Relaxed crystal structures

RhBO3 (R-3c), relaxed in HSE06:
{"group": "R-3c", "cell": {"a": 4.629, "c": 14.391}, "sites": [["Rh", "6b", 0, 0, 0], ["B", "6a", 0, 0, 0.25], ["O", "18e", 0.296, 0, 0.25]]}
